Relaxed structures from a DFT study of an N vacancy near the interface of Al2O3 on GaN(0001)

They can include metastable forms and reference structures, such as a clean host or a free molecule. Learned potentials proposed many of the starting structures, and made any amorphous part.

A periodic cell (Al52Ga75H4N74O79, charge +3), relaxed in r2SCAN:
284
Lattice="11.4785 0 0 -0.4415 11.47 0 -0.3313 -0.3754 23.6772" pbc="T T T"
N 2.531 4.001 0.042
N 0.785 10.113 0.026
N 8.727 2.473 0.107
N 10.931 4.784 0.075
N 6.53 0.203 0.214
N 0.31 1.707 0.179
N 4.713 6.269 0.19
N 1.643 7.068 0.233
N 6.958 8.573 0.168
N 3.891 9.372 0.172
N 10.034 7.865 0.301
N 9.149 10.887 0.268
Ga 5.094 1.455 0.684
Ga 2.137 2.2 0.695
Ga 2.53 10.642 0.743
Ga 10.471 3.013 0.791
Ga 7.231 3.383 0.819
Ga 4.279 4.464 0.782
Ga 1.263 5.225 0.776
Ga 3.401 7.611 0.823
Ga 0.364 8.423 0.842
Ga 5.624 9.896 0.83
Ga 10.959 11.356 0.798
Ga 8.306 0.689 0.86
Ga 8.678 9.112 0.925
Ga 9.986 6.127 0.971
Ga 6.229 7.051 0.964
N 5.173 1.453 2.66
N 2.099 2.21 2.661
N 10.49 2.983 2.723
N 7.382 3.739 2.679
N 4.286 4.499 2.725
N 1.206 5.27 2.717
N 2.53 10.629 2.7
N 10.941 11.383 2.733
N 8.275 0.705 2.773
N 9.612 6.03 2.787
N 6.504 6.808 2.785
N 3.419 7.572 2.75
N 0.337 8.341 2.764
N 8.71 9.107 2.827
N 5.636 9.867 2.756
Ga 6.493 0.199 3.393
Ga 3.412 0.941 3.358
Ga 0.351 1.697 3.374
Ga 8.74 2.475 3.414
Ga 5.59 3.217 3.381
Ga 2.522 3.975 3.38
Ga 10.958 4.726 3.443
Ga 7.828 5.51 3.382
Ga 4.701 6.268 3.421
Ga 1.652 7.051 3.411
Ga 3.851 9.37 3.394
Ga 0.788 10.129 3.419
Ga 9.177 10.906 3.429
Ga 10.055 7.856 3.455
Ga 6.952 8.625 3.47
N 6.507 0.187 5.322
N 3.413 0.941 5.301
N 0.335 1.696 5.316
N 8.727 2.475 5.338
N 5.633 3.229 5.305
N 2.525 3.988 5.32
N 7.837 5.521 5.304
N 4.743 6.294 5.335
N 1.65 7.045 5.341
N 3.857 9.361 5.327
N 0.772 10.109 5.346
N 10.933 4.752 5.358
N 10.05 7.816 5.366
N 6.955 8.598 5.376
N 9.172 10.889 5.356
Ga 11.381 -0.081 6.014
Ga 8.274 0.682 5.995
Ga 5.172 1.446 5.973
Ga 2.091 2.202 5.991
Ga 10.502 2.96 6.008
Ga 7.395 3.742 5.981
Ga 4.298 4.499 5.958
Ga 1.219 5.267 6.017
Ga 9.6 6.027 5.996
Ga 6.519 6.801 5.98
Ga 3.414 7.578 5.98
Ga 0.341 8.328 6.017
Ga 8.736 9.106 6.019
Ga 5.615 9.881 5.996
Ga 2.531 10.633 5.992
N 8.281 0.67 7.93
N 5.166 1.45 7.902
N 2.086 2.197 7.936
N 10.508 2.952 7.946
N 7.403 3.741 7.912
N 4.307 4.51 7.881
N 9.595 6.02 7.926
N 6.534 6.815 7.905
N 3.417 7.575 7.909
N 8.754 9.095 7.945
N 5.622 9.887 7.925
N 2.521 10.626 7.925
N -0.087 -0.099 7.952
N 1.209 5.261 7.965
N 0.339 8.312 7.952
Ga 5.623 3.229 8.527
Ga 4.759 6.303 8.505
Ga 6.967 8.619 8.543
Ga 6.5 0.208 8.588
Ga 3.413 0.925 8.59
Ga 0.336 1.663 8.635
Ga 8.729 2.452 8.561
Ga 2.563 3.976 8.55
Ga 10.896 4.748 8.595
Ga 7.832 5.529 8.581
Ga 1.67 7.057 8.596
Ga 10.057 7.789 8.605
Ga 3.852 9.365 8.56
Ga 0.779 10.084 8.631
Ga 9.186 10.884 8.608
N 5.621 3.242 10.448
N 4.775 6.322 10.418
N 6.474 0.261 10.53
N 3.39 0.912 10.535
N 8.738 2.452 10.487
N 2.599 3.97 10.496
N 7.806 5.531 10.531
N 10.06 7.754 10.545
N 6.98 8.667 10.466
N 3.848 9.375 10.488
N 9.208 10.89 10.546
N 0.329 1.626 10.611
N 10.874 4.742 10.558
N 1.697 7.027 10.566
N 0.788 10.017 10.586
Ga 1.225 5.211 11
Ga 10.475 2.925 11.146
Ga 7.388 3.715 11.053
Ga 4.372 4.558 11.068
Ga 6.503 6.867 11.088
Ga 3.487 7.59 11.097
Ga 8.767 9.112 11.108
Ga 5.624 9.927 11.077
Ga 8.272 0.675 11.2
Ga 5.114 1.519 11.189
Ga 2.106 2.201 11.16
Ga 2.527 10.6 11.215
Ga 9.534 6.019 11.273
Ga 0.333 8.232 11.255
Ga -0.516 11.269 11.32
H 8.317 0.633 12.734
O 1.141 5.005 12.827
O 7.319 3.325 12.865
O 4.826 4.793 12.898
O 6.584 7.382 12.853
O 3.903 7.521 12.895
O 9.08 8.969 12.934
O 5.332 10.018 12.887
O 4.68 1.972 12.979
O 1.827 2.399 12.988
O 10.424 2.99 13.081
O 9.043 6.136 13.126
O 0.232 7.837 13.147
O -0.246 10.709 13.12
O 2.553 10.805 13.09
Al 5.624 3.313 13.73
Al 8.148 7.673 13.662
Al 0.568 3.55 13.764
Al 5.306 8.41 13.806
Al 8.754 2.881 13.87
Al 4.079 6.071 13.897
Al 0.886 6.374 13.906
Al 4.151 10.91 13.96
Al 10.584 9.191 14.073
Al 1.151 11.08 14.328
Al 2.966 2.324 14.359
O 2.475 6.18 14.733
O 8.702 1.329 14.777
O -0.238 5.253 14.824
O 4.134 3.589 14.942
Al 9.396 5.734 14.874
O 6.975 8.626 14.859
O 5.585 0.471 14.998
O 4.271 9.432 14.983
O 8.981 4.037 15.14
O 5.084 6.854 15.098
O 9.653 7.625 15.093
O 3.128 0.697 15.176
O 6.675 2.96 15.2
O 0.727 9.541 15.228
O 9.472 10.256 15.244
O 0.494 0.733 15.25
O 1.448 3.107 15.298
Al 10.21 0.513 15.386
Al 7.062 1.174 15.584
O 7.577 5.97 15.693
Al 7.973 9.658 15.926
Al 6.517 7.333 16.127
Al 7.469 4.228 16.212
Al 4.539 0.847 16.478
Al 2.524 6.536 16.454
Al 0.704 2.037 16.609
Al 4.269 3.951 16.646
Al -0.032 5.174 16.603
O 7.258 11.091 16.567
Al 4.13 9.194 16.669
O 10.388 1.568 16.81
O 0.804 6.705 16.783
O 2.698 8.22 16.889
Al 0.979 8.897 16.855
O 9.828 5.844 16.957
Al 9.604 7.628 16.97
O 7.981 8.307 17.098
O 6.166 1.457 17.21
O 5.866 4.521 17.227
O 3.814 2.363 17.263
O 3.181 5.198 17.414
O 5.376 8.084 17.378
O 10.756 8.877 17.442
O 0.195 3.695 17.513
O 4.017 10.775 17.487
O 8.508 3.828 17.721
Al 9.485 2.427 18.007
Al 7.119 0.339 18.072
O 1.54 1.45 18.171
O 1.546 9.804 18.461
Al 9.108 5.368 18.587
O 8.482 1.149 18.752
Al 3.223 2.281 18.912
Al 5.823 4.628 18.98
O 9.662 7.17 19.039
Al 5.086 7.678 19.067
Al 10.295 9.342 19.085
Al 1.548 -0.051 19.172
O 5.927 10.756 19.274
O -0.625 11.057 19.268
Al 0.317 3.464 19.352
Al 2.918 5.326 19.364
O 4.654 6.001 19.402
O 8.712 10.117 19.441
Al 4.108 10.647 19.369
O 10.522 2.233 19.468
O 2.158 3.67 19.451
O 7.46 5.247 19.484
O 1.63 6.623 19.455
O 3.762 8.799 19.492
O 3.4 0.591 19.612
O 10.65 4.922 19.553
Al 1.934 8.436 19.643
Al 9.867 0.515 19.682
O 4.834 3.307 19.66
Al -0.231 6.677 19.838
Al 7.132 9.641 19.867
O 6.525 8.034 19.977
O 0.086 8.512 20.091
O 1.576 -0.299 21.124
Al 7.586 5.141 21.22
O 6.703 2.051 21.345
O 0.512 3.59 21.326
O 3.081 5.144 21.316
O 3.986 10.626 21.345
O 9.316 0.65 21.424
Al 5.232 2.943 21.478
O 2.021 8.621 21.477
Al 3.163 0.454 21.645
O 3.443 2.284 21.563
O 8.854 3.921 21.604
O 10.778 6.337 21.589
O 5.906 4.786 21.683
Al 0.467 9.579 21.747
O 7.245 9.705 21.655
Al 2.239 3.632 21.794
Al 10.578 4.534 21.809
O 4.834 7.625 21.78
O 10.009 9.232 21.782
Al 8.311 2.13 21.885
O 7.973 6.771 21.857
Al 6.614 8.034 21.894
Al 4.507 5.886 21.994
Al 3.653 8.996 21.976
Al 9.602 7.51 22.145
Al 8.76 10.47 22.115
H -0.043 1.317 22.834
H 6.22 -0.204 22.868
H 1.317 6.735 22.889
N 3.064 0.518 23.638
N 5.232 2.872 23.665

A periodic cell (Al52Ga75H4N74O79, charge +3), relaxed in r2SCAN:
284
Lattice="11.4785 0 0 -0.4415 11.47 0 -0.3313 -0.3754 23.6772" pbc="T T T"
N 0.79 10.119 0.022
N 8.734 2.477 0.1
N 2.536 4.007 0.054
N 10.938 4.792 0.073
N 6.537 0.208 0.211
N 0.317 1.712 0.177
N 4.719 6.274 0.181
N 1.65 7.073 0.229
N 6.965 8.576 0.162
N 3.898 9.379 0.173
N 10.043 7.869 0.294
N 9.156 10.888 0.269
Ga 5.103 1.46 0.684
Ga 2.143 2.203 0.699
Ga 2.536 10.648 0.74
Ga 10.478 3.019 0.786
Ga 7.239 3.388 0.813
Ga 4.288 4.473 0.782
Ga 1.268 5.233 0.78
Ga 3.409 7.616 0.819
Ga 0.372 8.429 0.838
Ga 5.633 9.901 0.827
Ga 10.965 11.362 0.796
Ga 8.314 0.695 0.856
Ga 8.685 9.113 0.922
Ga 9.992 6.133 0.968
Ga 6.234 7.056 0.958
N 5.181 1.459 2.659
N 2.106 2.215 2.662
N 10.498 2.989 2.718
N 7.39 3.744 2.673
N 4.294 4.505 2.723
N 1.214 5.277 2.718
N 3.427 7.577 2.746
N 2.537 10.635 2.697
N 10.949 11.389 2.731
N 8.283 0.71 2.769
N 9.621 6.036 2.784
N 6.511 6.813 2.78
N 0.345 8.347 2.76
N 8.719 9.111 2.823
N 5.645 9.873 2.753
Ga 6.501 0.205 3.39
Ga 3.42 0.946 3.357
Ga 0.358 1.703 3.373
Ga 8.749 2.481 3.409
Ga 5.599 3.224 3.378
Ga 2.53 3.981 3.378
Ga 10.965 4.732 3.442
Ga 7.836 5.516 3.377
Ga 4.709 6.275 3.418
Ga 1.66 7.057 3.41
Ga 3.859 9.376 3.39
Ga 0.796 10.135 3.417
Ga 9.186 10.911 3.425
Ga 10.063 7.862 3.453
Ga 6.96 8.629 3.466
N 6.516 0.192 5.319
N 3.422 0.947 5.3
N 0.344 1.703 5.314
N 8.738 2.482 5.332
N 5.641 3.235 5.301
N 2.534 3.994 5.318
N 7.847 5.528 5.298
N 4.751 6.3 5.331
N 1.659 7.051 5.34
N 3.865 9.367 5.323
N 0.781 10.116 5.344
N 10.942 4.758 5.357
N 10.06 7.822 5.363
N 6.964 8.603 5.371
N 9.182 10.895 5.352
Ga 11.392 -0.074 6.013
Ga 8.284 0.689 5.989
Ga 5.181 1.452 5.97
Ga 2.101 2.208 5.99
Ga 10.511 2.966 6.008
Ga 7.405 3.748 5.975
Ga 4.305 4.505 5.955
Ga 1.228 5.273 6.017
Ga 9.609 6.034 5.993
Ga 6.527 6.806 5.976
Ga 3.423 7.584 5.978
Ga 0.35 8.335 6.015
Ga 8.745 9.112 6.014
Ga 5.624 9.886 5.99
Ga 2.541 10.64 5.991
N 8.293 0.676 7.922
N 5.175 1.456 7.899
N 2.096 2.205 7.934
N 10.52 2.958 7.946
N 7.414 3.748 7.904
N 4.314 4.517 7.878
N 9.606 6.028 7.922
N 6.542 6.82 7.899
N 3.426 7.582 7.907
N 0.349 8.32 7.949
N 8.766 9.101 7.94
N 5.631 9.89 7.918
N 2.532 10.634 7.925
N -0.075 -0.09 7.952
N 1.219 5.268 7.965
Ga 5.634 3.238 8.519
Ga 4.768 6.308 8.503
Ga 6.978 8.623 8.534
Ga 6.512 0.211 8.575
Ga 3.422 0.936 8.593
Ga 0.351 1.672 8.641
Ga 8.738 2.458 8.555
Ga 2.572 3.98 8.555
Ga 10.906 4.755 8.592
Ga 7.842 5.535 8.574
Ga 1.679 7.064 8.594
Ga 10.068 7.796 8.602
Ga 3.861 9.372 8.559
Ga 0.791 10.092 8.63
Ga 9.196 10.891 8.601
N 5.634 3.255 10.435
N 4.783 6.326 10.415
N 6.493 0.256 10.513
N 3.4 0.927 10.537
N 8.745 2.459 10.479
N 2.606 3.976 10.503
N 7.817 5.538 10.522
N 10.073 7.761 10.543
N 6.993 8.668 10.456
N 3.857 9.382 10.489
N 9.219 10.896 10.538
N 0.348 1.639 10.622
N 10.882 4.75 10.555
N 1.703 7.036 10.563
N 0.802 10.027 10.585
Ga 7.396 3.724 11.05
Ga 1.233 5.22 10.999
Ga 10.481 2.932 11.138
Ga 4.381 4.561 11.069
Ga 6.513 6.87 11.078
Ga 3.494 7.593 11.095
Ga 8.777 9.118 11.099
Ga 5.639 9.927 11.065
Ga 8.283 0.68 11.189
Ga 5.145 1.521 11.171
Ga 2.125 2.213 11.197
Ga 2.54 10.617 11.214
Ga 9.541 6.025 11.268
Ga 0.344 8.244 11.254
Ga -0.507 11.279 11.311
H 8.326 0.646 12.723
O 1.141 5.029 12.828
O 6.587 7.383 12.841
O 4.775 1.924 12.947
O 7.324 3.355 12.865
O 4.8 4.782 12.905
O 3.892 7.51 12.893
O 9.082 8.976 12.927
O 5.354 9.998 12.879
O 1.824 2.439 13.034
O 10.41 3.001 13.07
O 9.042 6.142 13.119
O -0.241 10.722 13.108
O 2.567 10.841 13.095
O 0.241 7.864 13.157
Al 5.612 3.298 13.717
Al 8.149 7.679 13.651
Al 0.523 3.594 13.77
Al 5.305 8.387 13.801
Al 8.744 2.88 13.86
Al 4.051 6.065 13.909
Al 0.874 6.39 13.912
Al 4.182 10.896 13.925
Al 10.583 9.206 14.062
Al 1.149 11.134 14.31
Al 2.851 2.381 14.487
O 8.677 1.33 14.771
O -0.264 5.244 14.796
O 2.451 6.198 14.761
Al 9.373 5.733 14.871
O 6.978 8.619 14.857
O 5.546 0.46 15.011
O 4.103 3.592 14.95
O 4.259 9.42 14.967
O 8.988 4.02 15.144
O 5.089 6.852 15.079
O 9.673 7.624 15.087
O 3.052 0.748 15.229
O 0.446 0.779 15.206
O 6.652 2.958 15.2
O 0.739 9.618 15.235
O 9.466 10.243 15.236
Al 10.17 0.5 15.376
O 1.363 3.159 15.356
Al 7.034 1.169 15.582
O 7.567 5.953 15.658
Al 7.971 9.645 15.934
Al 6.519 7.318 16.115
Al 7.473 4.216 16.211
Al 4.508 0.838 16.481
Al 2.456 6.505 16.498
Al 0.641 1.992 16.63
Al -0.087 5.061 16.58
O 7.253 11.087 16.562
Al 4.294 3.957 16.654
Al 4.099 9.165 16.651
O 10.351 1.452 16.858
O 9.795 5.822 16.933
O 0.783 6.506 16.903
O 2.624 8.219 16.883
Al 1.006 9.088 16.882
Al 9.645 7.616 16.961
O 8.002 8.283 17.089
O 6.145 1.444 17.209
O 5.885 4.526 17.234
O 3.81 2.373 17.265
O 3.225 5.204 17.431
O 5.358 8.068 17.362
O 10.797 8.881 17.437
O 0.036 3.59 17.531
O 3.987 10.754 17.47
O 8.504 3.812 17.726
Al 9.519 2.432 18.02
Al 7.124 0.348 18.07
O 1.524 1.442 18.171
O 1.569 9.858 18.488
Al 9.109 5.363 18.573
O 8.47 1.166 18.769
Al 3.223 2.296 18.912
Al 5.832 4.636 18.986
O 9.693 7.181 19.009
Al 5.088 7.68 19.06
Al 10.285 9.319 19.087
Al 1.534 -0.023 19.213
O 5.914 10.758 19.259
O -0.631 11.038 19.293
Al 0.301 3.448 19.375
O 2.136 3.678 19.416
Al 2.93 5.321 19.367
O 4.668 6.007 19.425
O 8.7 10.11 19.413
Al 4.094 10.65 19.351
O 10.519 2.21 19.513
O 10.652 4.922 19.549
O 7.471 5.257 19.482
O 1.663 6.63 19.486
O 3.762 8.8 19.478
O 3.401 0.61 19.614
Al 1.943 8.44 19.646
Al 9.851 0.499 19.679
O 4.826 3.321 19.66
Al -0.204 6.671 19.812
Al 7.121 9.652 19.862
O 6.526 8.041 19.969
O 0.102 8.513 20.08
O 1.577 -0.276 21.138
Al 7.597 5.147 21.218
O 6.704 2.063 21.343
O 0.52 3.597 21.331
O 3.092 5.129 21.316
O 3.987 10.631 21.336
O 9.305 0.638 21.425
Al 5.233 2.954 21.48
O 2.027 8.642 21.477
Al 3.173 0.465 21.647
O 3.442 2.294 21.564
O 8.861 3.926 21.604
O 10.788 6.343 21.573
O 7.246 9.71 21.65
O 5.917 4.793 21.68
Al 0.47 9.59 21.742
Al 2.242 3.636 21.817
Al 10.583 4.543 21.809
O 7.983 6.779 21.849
O 4.837 7.635 21.778
O 10.012 9.235 21.767
Al 8.316 2.131 21.874
Al 6.619 8.038 21.888
Al 4.514 5.893 21.98
Al 3.659 9.007 21.978
Al 9.614 7.512 22.137
Al 8.761 10.467 22.119
H -0.032 1.32 22.832
H 6.227 -0.197 22.865
H 1.321 6.738 22.886
N 3.072 0.524 23.638
N 5.238 2.879 23.663

A periodic cell (Al52Ga75H4N74O79, charge +2, net moment 1 μB), relaxed in r2SCAN:
284
Lattice="11.4785 0 0 -0.4415 11.47 0 -0.3313 -0.3754 23.6772" pbc="T T T"
N 8.71 2.484 0.127
N 2.529 4.03 0.06
N 10.922 4.795 0.148
N 4.806 6.274 0.114
N 0.81 10.102 0.053
N 0.322 1.71 0.187
N 1.696 7.069 0.25
N 3.931 9.374 0.178
N 6.531 0.192 0.256
N 10.042 7.85 0.345
N 9.148 10.898 0.305
N 6.982 8.565 0.352
Ga 5.14 1.502 0.678
Ga 2.151 2.217 0.692
Ga 4.306 4.491 0.745
Ga 2.56 10.647 0.748
Ga 10.455 3.011 0.784
Ga 7.297 3.591 0.773
Ga 1.237 5.248 0.801
Ga 3.492 7.585 0.802
Ga 10.973 11.36 0.805
Ga 8.295 0.735 0.877
Ga 9.739 6.063 0.933
Ga 6.459 6.813 0.932
Ga 0.388 8.386 0.864
Ga 5.632 9.89 0.91
Ga 8.729 9.127 0.99
N 5.184 1.463 2.667
N 2.111 2.215 2.663
N 10.498 2.981 2.732
N 7.396 3.747 2.705
N 4.301 4.513 2.708
N 1.223 5.274 2.741
N 3.445 7.571 2.741
N 2.548 10.632 2.708
N 10.955 11.386 2.744
N 8.286 0.705 2.797
N 9.617 6.031 2.819
N 6.521 6.798 2.822
N 0.359 8.341 2.784
N 5.643 9.878 2.815
N 8.736 9.11 2.88
Ga 6.503 0.216 3.406
Ga 3.428 0.949 3.35
Ga 0.36 1.706 3.369
Ga 8.741 2.486 3.408
Ga 5.612 3.231 3.361
Ga 2.544 3.982 3.367
Ga 10.961 4.736 3.427
Ga 7.842 5.506 3.417
Ga 4.729 6.275 3.412
Ga 1.679 7.049 3.406
Ga 3.858 9.365 3.402
Ga 0.802 10.131 3.417
Ga 9.189 10.916 3.443
Ga 10.077 7.835 3.459
Ga 6.96 8.606 3.467
N 6.515 0.192 5.339
N 3.421 0.941 5.303
N 0.346 1.697 5.32
N 8.737 2.476 5.345
N 5.639 3.232 5.303
N 2.538 3.987 5.319
N 7.847 5.519 5.342
N 4.75 6.293 5.339
N 1.664 7.045 5.343
N 3.861 9.358 5.338
N 10.943 4.75 5.36
N 10.065 7.812 5.38
N 6.964 8.597 5.385
N 0.782 10.111 5.351
N 9.184 10.893 5.373
Ga 4.307 4.499 5.95
Ga -0.085 -0.078 6.011
Ga 8.284 0.687 5.993
Ga 5.178 1.453 5.966
Ga 2.101 2.204 5.983
Ga 10.51 2.96 6
Ga 7.4 3.737 5.979
Ga 1.228 5.263 6.002
Ga 9.613 6.024 5.997
Ga 6.525 6.801 5.978
Ga 3.424 7.573 5.977
Ga 0.354 8.327 6.009
Ga 8.746 9.104 6.008
Ga 5.625 9.881 5.986
Ga 2.54 10.636 5.987
N 8.286 0.669 7.934
N 5.169 1.449 7.902
N 2.091 2.196 7.937
N 10.514 2.946 7.948
N 7.406 3.733 7.916
N 4.31 4.506 7.881
N 9.602 6.016 7.932
N 6.534 6.814 7.908
N 3.419 7.572 7.911
N 8.76 9.094 7.944
N 5.625 9.885 7.922
N 2.526 10.626 7.927
N -0.079 -0.099 7.956
N 1.214 5.258 7.961
N 0.347 8.31 7.95
Ga 5.628 3.226 8.521
Ga 2.565 3.974 8.544
Ga 4.761 6.298 8.495
Ga 6.971 8.618 8.528
Ga 3.857 9.362 8.548
Ga 6.504 0.206 8.574
Ga 3.419 0.926 8.585
Ga 0.344 1.663 8.634
Ga 8.734 2.45 8.557
Ga 10.903 4.741 8.583
Ga 7.832 5.524 8.563
Ga 1.672 7.051 8.587
Ga 10.063 7.788 8.589
Ga 0.785 10.081 8.62
Ga 9.191 10.883 8.594
N 5.623 3.237 10.445
N 4.77 6.314 10.41
N 6.48 0.253 10.518
N 3.395 0.91 10.534
N 8.736 2.449 10.488
N 2.594 3.967 10.497
N 7.797 5.525 10.515
N 10.062 7.752 10.534
N 6.98 8.663 10.455
N 3.848 9.368 10.479
N 9.21 10.888 10.536
N 0.336 1.624 10.622
N 10.871 4.733 10.551
N 1.691 7.017 10.564
N 0.79 10.011 10.578
Ga 1.219 5.204 11.002
Ga 10.472 2.919 11.142
Ga 7.387 3.712 11.052
Ga 4.37 4.55 11.053
Ga 6.497 6.864 11.063
Ga 3.481 7.583 11.082
Ga 8.767 9.109 11.082
Ga 5.624 9.924 11.063
Ga 8.273 0.669 11.189
Ga 5.127 1.511 11.181
Ga 2.117 2.198 11.169
Ga 9.528 6.013 11.229
Ga 0.333 8.226 11.242
Ga 2.528 10.595 11.198
Ga -0.515 11.262 11.303
H 8.314 0.622 12.723
O 1.085 4.998 12.832
O 6.552 7.386 12.83
O 7.321 3.337 12.871
O 4.801 4.765 12.887
O 3.88 7.504 12.881
O 9.064 8.964 12.915
O 5.321 10.021 12.873
O 4.732 1.926 12.976
O 1.856 2.42 13
O 10.41 2.977 13.088
O 8.994 6.124 13.075
O 0.215 7.829 13.144
O -0.261 10.68 13.105
O 2.535 10.791 13.073
Al 8.115 7.676 13.622
Al 5.614 3.301 13.732
Al 0.556 3.525 13.756
Al 5.266 8.408 13.781
Al 8.738 2.865 13.883
Al 4.054 6.046 13.879
Al 0.851 6.363 13.919
Al 4.138 10.941 13.934
Al 10.575 9.176 14.037
Al 1.148 11.059 14.309
Al 2.932 2.354 14.429
O 2.453 6.164 14.71
O 8.69 1.3 14.766
O -0.3 5.262 14.837
Al 9.341 5.686 14.782
O 6.961 8.61 14.849
O 4.231 9.437 14.941
O 5.585 0.452 15.006
O 4.151 3.599 14.973
O 9.638 7.574 15.029
O 5.07 6.829 15.064
O 0.486 0.74 15.164
O 3.125 0.69 15.152
O 6.67 2.957 15.202
O 8.973 4.012 15.169
O 0.685 9.535 15.25
O 9.448 10.204 15.246
Al 10.211 0.465 15.331
O 1.423 3.113 15.305
Al 7.054 1.168 15.585
O 7.573 5.938 15.673
Al 7.924 9.655 15.934
Al 6.488 7.295 16.088
Al 7.429 4.204 16.263
Al 2.513 6.516 16.432
Al 4.527 0.85 16.469
Al 0.689 2.001 16.592
Al -0.086 5.171 16.621
Al 4.084 9.216 16.624
O 7.236 11.086 16.585
Al 4.342 3.952 16.711
O 0.789 6.685 16.739
O 10.403 1.452 16.776
Al 9.587 7.634 16.818
O 2.678 8.208 16.862
Al 0.954 8.869 16.877
O 9.803 5.896 17.104
O 7.982 8.271 17.083
O 6.164 1.474 17.196
O 3.789 2.349 17.216
O 5.348 8.111 17.289
O 5.913 4.507 17.37
O 3.2 5.209 17.392
O 0.085 3.646 17.479
O 10.733 8.762 17.515
O 3.987 10.783 17.464
O 8.516 3.659 17.709
Al 9.571 2.311 17.991
Al 7.118 0.386 18.079
O 1.533 1.397 18.098
O 1.528 9.791 18.451
Al 9.149 5.063 18.551
O 8.53 1.091 18.764
Al 3.247 2.302 18.893
Al 5.027 7.723 18.961
Al 1.52 -0.053 19.156
Al 10.249 9.286 19.168
Al 5.845 4.658 19.265
Al 2.904 5.339 19.349
O 7.554 5.512 19.251
O 5.862 10.855 19.278
O -0.649 11.002 19.27
O 10.61 2.178 19.435
Al 0.32 3.492 19.374
O 2.139 3.687 19.35
O 10.714 5.016 19.433
O 4.621 6.08 19.371
O 1.628 6.654 19.431
O 9.559 7.387 19.394
Al 4.057 10.691 19.356
O 3.764 8.843 19.455
O 8.666 10.086 19.549
O 3.357 0.607 19.597
O 4.776 3.221 19.562
O 6.59 8.146 19.695
Al 1.938 8.454 19.661
Al 9.893 0.504 19.754
Al -0.199 6.68 19.936
Al 7.936 7.048 19.927
Al 7.038 9.826 19.977
O 0.122 8.513 20.142
O 1.572 -0.282 21.125
O 0.552 3.672 21.297
O 5.77 4.725 21.282
O 3.042 5.207 21.281
O 3.975 10.651 21.325
O 6.674 1.939 21.354
Al 5.269 2.95 21.434
O 9.315 0.62 21.453
O 9.116 3.635 21.462
O 2.069 8.641 21.485
O 3.426 2.318 21.559
O 10.773 6.294 21.635
Al 3.159 0.493 21.652
O 8.016 7.199 21.681
O 4.949 7.692 21.726
O 7.131 9.794 21.731
Al 2.255 3.686 21.827
O 10.049 9.285 21.819
Al 0.5 9.606 21.782
Al 8.302 2.165 21.871
Al 10.547 4.456 21.916
Al 4.575 5.873 21.883
Al 3.693 9.027 21.991
Al 9.685 7.558 22.207
Al 6.611 8.16 22.218
Al 8.752 10.477 22.158
H -0.046 1.319 22.842
H 6.23 -0.206 22.912
H 1.357 6.718 22.906
N 3.089 0.533 23.644
N 5.269 2.908 23.661
